Relaxed structures: P-6m2 MoP(0001) on Pm-3m SrMnO3(111)

6 cells of MoP(0001) on 2 of SrMnO3(111), with [10-10] along [01-1]; the film is strained by −4.2% and −4.2% in the plane and +2.6% along its normal. The learned potential PET-MAD placed the film on the substrate, for up to three pairs of terminations. DFT then relaxed up to 6 Å on each side of the interface, with the rest of the substrate held and the rest of the film rigid, and the same atoms of each slab alone.

The slab of Pm-3m SrMnO3(111) alone (22 Mn, 66 O and 22 Sr atoms), relaxed in r2SCAN+rVV10:
110
Lattice="2.679 4.6402 0 -8.037 4.6402 0 0 0 38.4" pbc="T T F"
O -5.833 6.071 6.841
Sr -0.197 0.283 7.129
Sr -2.436 4.54 7.081
O -4.184 2.434 7.276
O -1.338 2.375 7.274
O 0.031 4.677 7.272
Mn -2.774 1.639 8.024
Mn -5.383 6.209 8.468
O -3.941 5.403 9.083
O -5.221 7.86 9.078
Sr -0.079 3.198 9.292
Sr -5.247 3.052 9.399
O -1.236 0.774 9.472
O -2.676 3.119 9.461
O -1.337 5.428 9.465
O -6.654 5.49 9.468
Mn -0.015 0.052 10.531
Mn -2.62 4.624 10.49
Sr -2.651 1.544 11.524
O 1.353 3.787 11.56
O -4.067 3.919 11.558
O -1.339 3.869 11.642
O -2.74 6.198 11.564
O -4.053 8.475 11.551
O 0.011 1.519 11.69
Sr -5.375 6.191 11.685
Mn -5.358 3.094 12.697
Mn 0 3.094 12.697
Sr 0 0 13.791
O -4.019 2.32 13.791
O -1.34 2.32 13.791
O 1.339 2.32 13.791
O -5.358 4.64 13.791
Sr -2.679 4.64 13.791
O 0 4.64 13.791
O -4.019 6.96 13.791
Mn -2.679 1.547 14.885
Mn -5.358 6.187 14.885
O -1.34 0.773 15.978
Sr -5.358 3.094 15.978
O -2.679 3.094 15.978
Sr 0 3.094 15.978
O -6.697 5.413 15.978
O -4.018 5.413 15.978
O -1.339 5.413 15.978
O -5.358 7.734 15.978
Mn 0 0 17.072
Mn -2.679 4.64 17.072
Sr -2.679 1.547 18.166
O 0 1.547 18.166
O -6.698 3.867 18.166
O -4.019 3.867 18.166
O -1.339 3.867 18.166
O 1.34 3.867 18.166
Sr -5.358 6.187 18.166
O -2.679 6.187 18.166
Mn -5.358 3.094 19.259
Mn 0 3.094 19.259
Sr 0 0 20.353
O -4.019 2.32 20.353
O -1.34 2.32 20.353
O 1.339 2.32 20.353
O -5.358 4.64 20.353
Sr -2.679 4.64 20.353
O 0 4.64 20.353
O -4.019 6.96 20.353
Mn -2.679 1.547 21.447
Mn -5.358 6.187 21.447
O -1.339 0.773 22.541
Sr -5.358 3.094 22.541
O -2.679 3.094 22.541
Sr 0 3.094 22.541
O -6.697 5.413 22.541
O -4.018 5.413 22.541
O -1.339 5.413 22.541
O -5.358 7.734 22.541
Mn 0 0 23.634
Mn -2.679 4.64 23.634
Sr -2.679 1.547 24.728
O 0 1.547 24.728
O -6.698 3.867 24.728
O -4.019 3.867 24.728
O -1.339 3.867 24.728
O 1.34 3.867 24.728
Sr -5.358 6.187 24.728
O -2.679 6.187 24.728
Mn 0.037 3.068 25.854
Mn -2.66 7.719 25.861
Sr -2.69 4.643 26.759
O -5.357 4.669 26.84
O -4.043 6.918 26.832
Sr -5.276 9.232 26.834
O -6.681 6.953 26.905
O -1.363 6.972 26.878
O -1.255 2.279 27.063
O 0.066 4.591 27.091
Mn -5.26 6.123 27.946
Mn -2.708 1.579 28.036
O -3.951 5.375 28.968
O -6.729 5.454 29.015
O -5.39 7.752 28.994
Sr 0.17 3.024 29.167
O -2.443 2.962 29.404
O -1.021 5.349 29.473
Mn -2.631 4.67 29.842
Mn -7.241 4.181 30.09
O -6.007 3.469 30.937
O 2.256 4.863 30.941
Sr -3.964 2.357 31.372
O -2.565 4.649 31.549

The strained slab of P-6m2 MoP(0001) alone (24 Mo and 24 P atoms), relaxed in r2SCAN+rVV10:
48
Lattice="2.679 4.6402 0 -8.037 4.6402 0 0 0 25.6" pbc="T T F"
Mo -1.711 1.491 7.107
Mo -4.39 3.037 7.107
Mo 0.968 3.037 7.107
Mo -7.069 4.584 7.107
Mo -1.711 4.584 7.107
Mo -4.39 6.131 7.107
P -0.818 3.038 8.562
P -3.497 4.584 8.562
P 1.861 4.584 8.562
P -6.176 6.131 8.562
P -0.818 6.131 8.562
P -3.497 7.678 8.562
Mo -1.711 1.489 10.276
Mo -4.391 3.036 10.276
Mo 0.968 3.036 10.276
Mo -7.069 4.583 10.276
Mo -1.711 4.583 10.276
Mo -4.39 6.129 10.276
P -0.818 3.037 11.9
P -3.497 4.583 11.9
P 1.861 4.583 11.9
P -6.176 6.13 11.9
P -0.818 6.13 11.9
P -3.497 7.677 11.9
Mo -1.711 1.49 13.542
Mo -4.39 3.036 13.542
Mo 0.968 3.036 13.542
Mo -7.069 4.583 13.542
Mo -1.711 4.583 13.542
Mo -4.39 6.13 13.542
P -0.818 3.036 15.189
P -3.497 4.583 15.189
P 1.861 4.583 15.189
P -6.176 6.13 15.189
P -0.818 6.13 15.189
P -3.497 7.677 15.189
Mo -1.711 1.488 16.795
Mo -4.39 3.034 16.795
Mo 0.968 3.034 16.795
Mo -7.069 4.581 16.795
Mo -1.711 4.581 16.795
Mo -4.39 6.128 16.795
P -0.816 3.036 18.463
P -3.495 4.583 18.463
P 1.863 4.583 18.463
P -6.174 6.129 18.463
P -0.816 6.129 18.463
P -3.495 7.676 18.463

The slab of Pm-3m SrMnO3(111) alone (22 Mn, 66 O and 22 Sr atoms), relaxed in r2SCAN+rVV10:
110
Lattice="2.679 4.6402 0 -8.037 4.6402 0 0 0 38.4" pbc="T T F"
O -4.795 2.974 6.893
O -0.761 3.706 6.883
Sr -2.876 4.591 7.34
Mn -0.268 3.197 8.42
Mn -2.671 7.626 8.494
O -4.299 7.037 8.909
O 1.079 2.185 8.97
O -1.711 2.415 9.115
O -5.278 4.613 9.193
Sr 2.6 4.654 9.267
O 0.144 4.59 9.437
O -1.716 6.531 9.453
Mn -5.281 6.135 10.282
Mn -0.133 6.193 10.336
O -5.404 7.749 11.288
O -1.237 0.868 11.414
O -6.649 5.388 11.361
O -3.993 5.517 11.441
O -2.763 3.064 11.464
Sr -0.021 3.103 11.511
Sr -5.33 3.093 11.571
O -1.204 5.351 11.611
Mn -0.012 0.024 12.514
Mn -2.662 4.634 12.469
Sr -2.679 1.547 13.63
O 0 1.547 13.63
O -6.698 3.867 13.63
O -4.019 3.867 13.63
O -1.339 3.867 13.63
O 1.34 3.867 13.63
Sr -5.358 6.187 13.63
O -2.679 6.187 13.63
Mn -5.358 3.094 14.724
Mn 0 3.094 14.724
Sr 0 0 15.818
O -4.019 2.32 15.818
O -1.34 2.32 15.818
O 1.339 2.32 15.818
O -5.358 4.64 15.818
Sr -2.679 4.64 15.818
O 0 4.64 15.818
O -4.019 6.96 15.818
Mn -2.679 1.547 16.912
Mn -5.358 6.187 16.912
O -1.34 0.773 18.005
Sr -5.358 3.094 18.005
O -2.679 3.094 18.005
Sr 0 3.094 18.005
O -6.697 5.413 18.005
O -4.018 5.413 18.005
O -1.339 5.413 18.005
O -5.358 7.734 18.005
Mn 0 0 19.099
Mn -2.679 4.64 19.099
Sr -2.679 1.547 20.193
O 0 1.547 20.193
O -6.698 3.867 20.193
O -4.019 3.867 20.193
O -1.339 3.867 20.193
O 1.34 3.867 20.193
Sr -5.358 6.187 20.193
O -2.679 6.187 20.193
Mn -5.358 3.094 21.286
Mn 0 3.094 21.286
Sr 0 0 22.38
O -4.019 2.32 22.38
O -1.34 2.32 22.38
O 1.339 2.32 22.38
O -5.358 4.64 22.38
Sr -2.679 4.64 22.38
O 0 4.64 22.38
O -4.019 6.96 22.38
Mn -2.679 1.547 23.474
Mn -5.358 6.187 23.474
O -1.339 0.773 24.567
Sr -5.358 3.094 24.567
O -2.679 3.094 24.567
Sr 0 3.094 24.567
O -6.697 5.413 24.567
O -4.018 5.413 24.567
O -1.339 5.413 24.567
O -5.358 7.734 24.567
Mn 0 0 25.661
Mn -2.679 4.64 25.661
Sr -2.691 1.561 26.664
O -0.008 1.581 26.725
O -2.652 6.163 26.748
O -4.019 8.503 26.727
O -3.986 3.84 26.757
O -1.352 3.888 26.784
O 1.31 3.943 26.807
Sr -5.355 6.174 26.766
Mn 0.028 3.057 27.838
Mn -2.721 7.738 27.848
O 1.303 2.33 28.872
O -5.37 4.584 28.881
Sr -2.799 4.688 28.876
O -4.006 6.969 28.868
O -1.294 2.272 28.997
Sr -5.279 9.202 28.961
O -1.407 6.947 29.132
O -0.107 4.549 29.202
Mn -2.649 1.539 29.881
Mn -5.323 6.148 30.168
O -6.701 5.417 31.048
O -3.962 5.373 31.034
O -5.408 7.694 31.056
Sr 0.214 2.847 31.162
Sr -2.971 7.879 31.163
O -2.136 1.753 31.46
